Relaxed surfaces of CdAs2O6 (P-31m)

Miller indices refer to the conventional cell with roughly a = 4.8 Å, c = 4.9 Å. A slab's termination, or an adsorbate's site, needn't be the most stable one. Unless it was free, the lattice is the bulk crystal's, which may come from another functional.

A (10-12) slab with NH3 added as an adsorbate (16 As, 8 Cd, 3 H, 1 N and 48 O atoms), relaxed in r2SCAN with the first 22 atoms held:
76
Lattice="9.6905 0 0 0 9.7196 0 0 0 22.4958" pbc="T T F"
O 1.939 1.018 5.892
O 6.787 1.024 5.896
O 2.865 3.915 5.931
O 7.712 3.922 5.937
As 2.097 2.613 6.65
O 3.95 9.072 6.568
O 8.795 9.075 6.571
As 6.943 2.62 6.653
Cd 2.435 5.848 6.938
Cd 7.28 5.858 6.936
O 1.54 8.114 7.026
O 6.387 8.114 7.025
O 0.661 3.159 7.249
O 5.504 3.161 7.25
As 2.476 0.002 7.359
As 7.321 0.006 7.362
O 3.021 1.757 7.897
O 7.865 1.761 7.9
O 4.284 6.691 7.888
O 9.129 6.693 7.89
As 0.023 8.481 8.012
As 4.869 8.478 8.011
O 0.942 0.29 8.351
O 5.799 0.289 8.358
O 1.516 5.387 8.867
O 6.365 5.383 8.868
O 3.346 9.094 8.873
O 8.205 9.112 8.869
Cd 0.019 2.308 9.144
Cd 4.866 2.312 9.135
O 3.921 4.531 9.402
O 8.758 4.516 9.418
As 4.84 6.113 9.564
As 9.677 6.096 9.566
O 0.612 7.793 9.635
O 5.477 7.795 9.619
O 1.836 3.214 10.31
O 6.635 3.237 10.367
As 2.441 4.916 10.393
As 7.272 4.935 10.409
O 3.342 6.511 10.573
O 8.198 6.517 10.556
Cd 7.3 8.704 10.853
Cd 2.297 8.586 10.997
O 3.943 1.878 11.09
O 8.748 1.935 11.107
O 0.912 5.625 11.104
O 5.743 5.653 11.102
O 1.463 0.986 11.549
O 6.336 1.011 11.649
As 2.429 2.5 11.9
As 7.244 2.577 11.974
O 3.006 4.303 12.057
O 7.819 4.367 12.081
O 4.217 9.226 12.094
O 8.992 9.374 12.286
As 4.805 1.282 12.616
As 9.653 1.364 12.605
O 6.602 7.82 12.725
O 0.941 2.906 12.869
O 1.369 7.714 12.932
O 5.717 2.91 12.961
Cd 0.106 5.037 13.01
Cd 4.836 5.146 13.025
As 5.171 8.379 13.323
O 3.319 1.917 13.374
O 8.2 2.077 13.413
As 0.164 8.612 13.663
O 4.382 7.083 14.034
O 5.336 0.257 14.078
O 0.629 0.544 14.084
O 8.991 7.851 14.814
N 9.683 5.256 15.176
H 9.41 6.253 15.279
H 8.991 4.643 15.592
H 0.874 5.092 15.647

A (10-12) slab with NH3 added as an adsorbate (16 As, 8 Cd, 3 H, 1 N and 48 O atoms), relaxed in r2SCAN with the first 22 atoms held:
76
Lattice="9.6905 0 0 0 9.7196 0 0 0 22.4958" pbc="T T F"
O 1.939 1.018 5.892
O 6.787 1.024 5.896
O 2.865 3.915 5.931
O 7.712 3.922 5.937
As 2.097 2.613 6.65
O 3.95 9.072 6.568
O 8.795 9.075 6.571
As 6.943 2.62 6.653
Cd 2.435 5.848 6.938
Cd 7.28 5.858 6.936
O 1.54 8.114 7.026
O 6.387 8.114 7.025
O 0.661 3.159 7.249
O 5.504 3.161 7.25
As 2.476 0.002 7.359
As 7.321 0.006 7.362
O 3.021 1.757 7.897
O 7.865 1.761 7.9
O 4.284 6.691 7.888
O 9.129 6.693 7.89
As 0.023 8.481 8.012
As 4.869 8.478 8.011
O 0.952 0.29 8.36
O 5.792 0.29 8.355
O 1.513 5.389 8.875
O 6.36 5.39 8.887
O 3.357 9.113 8.864
O 8.199 9.11 8.867
Cd 0.014 2.333 9.146
Cd 4.865 2.329 9.15
O 3.905 4.526 9.418
O 8.755 4.53 9.422
As 4.832 6.101 9.579
As 9.675 6.105 9.571
O 0.614 7.799 9.624
O 5.458 7.797 9.628
O 6.671 3.228 10.344
O 1.792 3.243 10.369
As 2.425 4.94 10.417
As 7.268 4.93 10.429
O 3.348 6.525 10.568
O 8.189 6.515 10.581
Cd 2.416 8.714 10.833
Cd 7.238 8.68 10.857
O 3.909 1.947 11.112
O 8.785 1.91 11.115
O 5.729 5.628 11.134
O 0.897 5.66 11.111
O 6.33 0.999 11.564
O 1.496 1.029 11.651
As 7.262 2.527 11.943
As 2.404 2.585 11.976
O 7.842 4.321 12.09
O 2.975 4.369 12.089
O 4.222 9.334 12.135
O 9.1 9.265 12.095
As 9.655 1.305 12.627
As 4.819 1.351 12.59
O 1.765 7.854 12.732
O 6.518 7.852 12.771
O 5.771 2.882 12.917
O 0.887 2.925 12.975
Cd 9.664 5.183 13.031
Cd 4.779 5.38 13.117
As 0.335 8.409 13.336
O 8.174 1.934 13.402
O 3.348 2.014 13.415
As 5.14 8.511 13.41
O 0.5 0.281 14.098
O 5.383 0.399 14.086
O 9.254 7.112 14.066
O 4.323 7.325 14.225
H 3.961 3.477 14.857
N 4.552 4.282 15.069
H 5.439 3.909 15.387
H 4.141 4.832 15.814

A (10-12) slab (16 As, 8 Cd and 48 O atoms), relaxed in r2SCAN with the first 22 atoms held:
72
Lattice="9.6905 0 0 0 9.7196 0 0 0 22.4958" pbc="T T F"
O 1.939 1.018 5.892
O 6.787 1.024 5.896
O 2.865 3.915 5.931
O 7.712 3.922 5.937
As 2.097 2.613 6.65
O 3.95 9.072 6.568
O 8.795 9.075 6.571
As 6.943 2.62 6.653
Cd 2.435 5.848 6.938
Cd 7.28 5.858 6.936
O 1.54 8.114 7.026
O 6.387 8.114 7.025
O 0.661 3.159 7.249
O 5.504 3.161 7.25
As 2.476 0.002 7.359
As 7.321 0.006 7.362
O 3.021 1.757 7.897
O 7.865 1.761 7.9
O 4.284 6.691 7.888
O 9.129 6.693 7.89
As 0.023 8.481 8.012
As 4.869 8.478 8.011
O 0.95 0.291 8.359
O 5.794 0.29 8.359
O 1.516 5.386 8.878
O 6.361 5.386 8.877
O 3.356 9.112 8.863
O 8.201 9.114 8.865
Cd 0.014 2.33 9.158
Cd 4.858 2.329 9.158
O 3.911 4.522 9.427
O 8.757 4.523 9.429
As 4.834 6.103 9.572
As 9.679 6.105 9.573
O 0.617 7.799 9.622
O 5.461 7.798 9.621
O 1.8 3.245 10.373
O 6.644 3.246 10.373
As 2.427 4.939 10.423
As 7.272 4.94 10.422
O 3.35 6.52 10.567
O 8.194 6.521 10.567
Cd 2.404 8.712 10.836
Cd 7.245 8.715 10.835
O 3.905 1.929 11.129
O 8.75 1.931 11.128
O 0.9 5.657 11.119
O 5.745 5.658 11.118
O 1.466 1.032 11.633
O 6.31 1.035 11.632
As 2.392 2.563 11.982
As 7.238 2.565 11.982
O 2.978 4.35 12.106
O 7.823 4.352 12.106
O 4.242 9.281 12.096
O 9.083 9.285 12.09
As 4.786 1.321 12.633
As 9.63 1.319 12.63
O 1.749 7.878 12.74
O 6.606 7.885 12.746
O 0.874 2.927 12.967
O 5.719 2.93 12.967
Cd 4.826 5.191 13.06
Cd 9.67 5.191 13.059
As 0.312 8.425 13.337
As 5.168 8.428 13.343
O 3.311 1.967 13.424
O 8.156 1.969 13.423
O 0.474 0.3 14.095
O 5.324 0.306 14.097
O 4.401 7.126 14.063
O 9.231 7.125 14.057
